Relaxed surfaces of Rh2SiAs (Pmn21)

Miller indices refer to the conventional cell with roughly a = 3.5 Å, b = 5.5 Å, c = 6.1 Å. A slab's termination, or an adsorbate's site, needn't be the most stable one. Unless it was free, the lattice is the bulk crystal's, which may come from another functional.

A (101) slab (6 As, 12 Rh and 6 Si atoms), relaxed in r2SCAN with the first 12 atoms held:
24
Lattice="5.4961 0 0 0 7.0356 0 0 0 22.425" pbc="T T F"
As 3.17 1.254 5.986
As 2.326 4.772 5.986
Rh 1.338 2.673 6.928
Rh 4.158 6.191 6.928
Rh 4.066 3.289 7.164
Rh 1.43 6.807 7.164
Si 5.143 1.23 7.811
Si 0.353 4.747 7.811
As 2.362 3.143 8.961
As 3.134 6.661 8.961
Rh 1.358 1.073 9.794
Rh 4.138 4.591 9.794
Rh 4.151 1.607 10.005
Rh 1.345 5.125 10.005
Si 0.291 3.104 10.879
Si 5.205 6.622 10.879
As 2.423 1.388 12.011
As 3.073 4.906 12.011
Rh 4.205 2.847 12.804
Rh 1.291 6.365 12.804
Rh 1.365 3.428 12.97
Rh 4.131 6.946 12.97
Si 0.369 1.367 13.547
Si 5.127 4.885 13.547

A (101) slab (6 As, 12 Rh and 6 Si atoms), relaxed in r2SCAN with the first 12 atoms held:
24
Lattice="5.4961 0 0 0 7.0356 0 0 0 22.425" pbc="T T F"
Si 0.373 1.363 6.32
Si 5.123 4.881 6.32
Rh 1.373 3.424 6.891
Rh 4.123 6.941 6.891
Rh 4.207 2.845 7.063
Rh 1.289 6.363 7.063
As 2.423 1.383 7.888
As 3.073 4.901 7.888
Si 0.31 3.107 8.961
Si 5.186 6.624 8.961
Rh 4.153 1.605 9.825
Rh 1.343 5.123 9.825
Rh 1.358 1.104 10.049
Rh 4.138 4.622 10.049
As 2.401 3.132 10.896
As 3.096 6.65 10.896
Si 5.133 1.219 12.095
Si 0.363 4.737 12.095
Rh 4.07 3.284 12.7
Rh 1.426 6.802 12.7
Rh 1.348 2.665 12.931
Rh 4.148 6.182 12.931
As 3.164 1.245 13.892
As 2.332 4.763 13.892

A (101) slab with H added as an adsorbate (12 As, 1 H, 24 Rh and 12 Si atoms), relaxed in r2SCAN with the first 24 atoms held:
49
Lattice="5.4961 7.0356 0 -5.4961 7.0356 0 0 0 22.425" pbc="T T F"
As -3.17 4.772 5.986
As 2.326 4.772 5.986
As -2.326 8.29 5.986
As 3.17 8.29 5.986
Rh 1.338 2.673 6.928
Rh -1.338 6.191 6.928
Rh 4.158 6.191 6.928
Rh 1.338 9.709 6.928
Rh -1.43 3.289 7.164
Rh -4.066 6.807 7.164
Rh 1.43 6.807 7.164
Rh -1.43 10.325 7.164
Si -0.353 1.23 7.811
Si 0.353 4.747 7.811
Si -0.353 8.265 7.811
Si 0.353 11.783 7.811
As 2.362 3.143 8.961
As -2.362 6.661 8.961
As 3.134 6.661 8.961
As 2.362 10.178 8.961
Rh -1.358 4.591 9.794
Rh -4.138 8.109 9.794
Rh 1.358 8.109 9.794
Rh -1.358 11.626 9.794
Rh 1.346 5.125 9.991
Rh -1.344 8.644 9.996
Rh 4.151 8.634 9.982
Rh 1.347 12.155 10.001
Si 0.278 3.107 10.871
Si -0.291 6.616 10.868
Si 0.301 10.137 10.873
Si -0.288 13.655 10.869
As 3.063 4.917 12.015
As 2.416 8.411 12.008
As -3.093 8.455 12.012
As -2.351 4.908 12.076
Rh -1.288 2.814 12.736
Rh -4.189 6.375 12.784
Rh 1.271 6.364 12.789
Rh -1.28 9.896 12.784
Rh 1.348 3.461 12.941
Rh -1.374 6.988 12.896
Rh 4.146 6.949 12.954
Rh 1.379 10.468 12.957
Si 0.371 8.398 13.548
Si -0.351 11.931 13.513
Si 0.365 1.399 13.562
Si -0.372 4.901 13.774
H -0.789 4.909 15.21

A (101) slab with H added as an adsorbate (12 As, 1 H, 24 Rh and 12 Si atoms), relaxed in r2SCAN with the first 24 atoms held:
49
Lattice="5.4961 7.0356 0 -5.4961 7.0356 0 0 0 22.425" pbc="T T F"
Si 0.373 1.363 6.32
Si -0.373 4.881 6.32
Si 0.373 8.399 6.32
Si -0.373 11.917 6.32
Rh 1.373 3.424 6.891
Rh -1.373 6.941 6.891
Rh 4.123 6.941 6.891
Rh 1.373 10.459 6.891
Rh -1.289 2.845 7.063
Rh -4.207 6.363 7.063
Rh 1.289 6.363 7.063
Rh -1.289 9.88 7.063
As -2.423 4.901 7.888
As 3.073 4.901 7.888
As -3.073 8.419 7.888
As 2.423 8.419 7.888
Si 0.31 3.107 8.961
Si -0.31 6.624 8.961
Si 0.31 10.142 8.961
Si -0.31 13.66 8.961
Rh 1.343 5.123 9.825
Rh -1.343 8.64 9.825
Rh 4.153 8.64 9.825
Rh 1.343 12.158 9.825
Rh -1.359 4.614 10.045
Rh 1.357 8.138 10.048
Rh -4.137 8.135 10.069
Rh -1.359 11.66 10.063
As 2.408 3.13 10.899
As -2.368 6.647 10.889
As 3.09 6.65 10.909
As 2.407 10.163 10.897
Si -0.373 1.237 12.06
Si 0.348 4.744 12.094
Si -0.371 8.255 12.105
Si 0.337 11.754 12.059
Rh -1.431 3.291 12.704
Rh -4.147 6.76 12.73
Rh 1.427 6.798 12.701
Rh -1.436 10.321 12.713
Rh 1.345 2.665 12.928
Rh 1.337 9.707 12.93
Rh -1.378 6.186 12.955
Rh 4.143 6.202 13.004
As -3.132 4.715 13.929
As 2.321 4.761 13.902
As -2.331 8.29 13.911
As 3.132 8.312 13.916
H 0.226 13.649 13.961

A (101) slab with S added as an adsorbate (12 As, 24 Rh, 1 S and 12 Si atoms), relaxed in r2SCAN with the first 24 atoms held:
49
Lattice="5.4961 7.0356 0 -5.4961 7.0356 0 0 0 22.425" pbc="T T F"
As -3.17 4.772 5.986
As 2.326 4.772 5.986
As -2.326 8.29 5.986
As 3.17 8.29 5.986
Rh 1.338 2.673 6.928
Rh -1.338 6.191 6.928
Rh 4.158 6.191 6.928
Rh 1.338 9.709 6.928
Rh -1.43 3.289 7.164
Rh -4.066 6.807 7.164
Rh 1.43 6.807 7.164
Rh -1.43 10.325 7.164
Si -0.353 1.23 7.811
Si 0.353 4.747 7.811
Si -0.353 8.265 7.811
Si 0.353 11.783 7.811
As 2.362 3.143 8.961
As -2.362 6.661 8.961
As 3.134 6.661 8.961
As 2.362 10.178 8.961
Rh -1.358 4.591 9.794
Rh -4.138 8.109 9.794
Rh 1.358 8.109 9.794
Rh -1.358 11.626 9.794
Rh -1.342 8.645 10.006
Rh 4.144 8.639 10.008
Rh 1.341 12.161 10.005
Rh 1.353 5.109 10.067
Si 0.284 3.087 10.883
Si -0.286 6.62 10.864
Si 0.277 10.142 10.895
Si -0.307 13.652 10.907
As 3.099 4.844 12.014
As -2.426 4.916 12.002
As -3.062 8.409 12.021
As 2.382 8.419 11.985
Rh -1.305 2.837 12.777
Rh 1.349 6.323 12.824
Rh -4.224 6.355 12.803
Rh -1.325 6.948 12.92
Rh -1.271 9.853 12.857
Rh 1.375 10.462 12.936
Rh 1.352 3.393 12.977
Rh 4.095 6.908 13.015
Si 0.342 1.35 13.53
Si -0.383 4.876 13.533
Si -0.356 11.891 13.587
Si 0.389 8.409 13.768
S 1.637 7.336 15.065

A (101) slab with S added as an adsorbate (12 As, 24 Rh, 1 S and 12 Si atoms), relaxed in r2SCAN with the first 24 atoms held:
49
Lattice="5.4961 7.0356 0 -5.4961 7.0356 0 0 0 22.425" pbc="T T F"
As -3.17 4.772 5.986
As 2.326 4.772 5.986
As -2.326 8.29 5.986
As 3.17 8.29 5.986
Rh 1.338 2.673 6.928
Rh -1.338 6.191 6.928
Rh 4.158 6.191 6.928
Rh 1.338 9.709 6.928
Rh -1.43 3.289 7.164
Rh -4.066 6.807 7.164
Rh 1.43 6.807 7.164
Rh -1.43 10.325 7.164
Si -0.353 1.23 7.811
Si 0.353 4.747 7.811
Si -0.353 8.265 7.811
Si 0.353 11.783 7.811
As 2.362 3.143 8.961
As -2.362 6.661 8.961
As 3.134 6.661 8.961
As 2.362 10.178 8.961
Rh -1.358 4.591 9.794
Rh -4.138 8.109 9.794
Rh 1.358 8.109 9.794
Rh -1.358 11.626 9.794
Rh 1.345 5.122 10.011
Rh -1.34 8.64 10.009
Rh 4.148 8.656 10.006
Rh 1.348 12.153 10.009
Si 0.293 3.093 10.893
Si -0.275 6.619 10.895
Si 0.294 10.147 10.885
Si -0.296 13.664 10.915
As -2.408 4.911 12.01
As 3.117 4.954 12.017
As 2.436 8.427 11.974
As -3.056 8.452 11.996
Rh -4.177 6.414 12.783
Rh 1.311 6.388 12.825
Rh -1.274 9.912 12.785
Rh -1.295 2.852 12.872
Rh 1.391 3.438 12.943
Rh -1.352 6.954 12.973
Rh 1.38 10.473 12.97
Rh 4.144 6.941 13.055
Si 0.381 8.425 13.534
Si -0.329 4.894 13.554
Si -0.323 11.957 13.59
Si 0.473 1.379 13.76
S 4.235 8.518 14.99
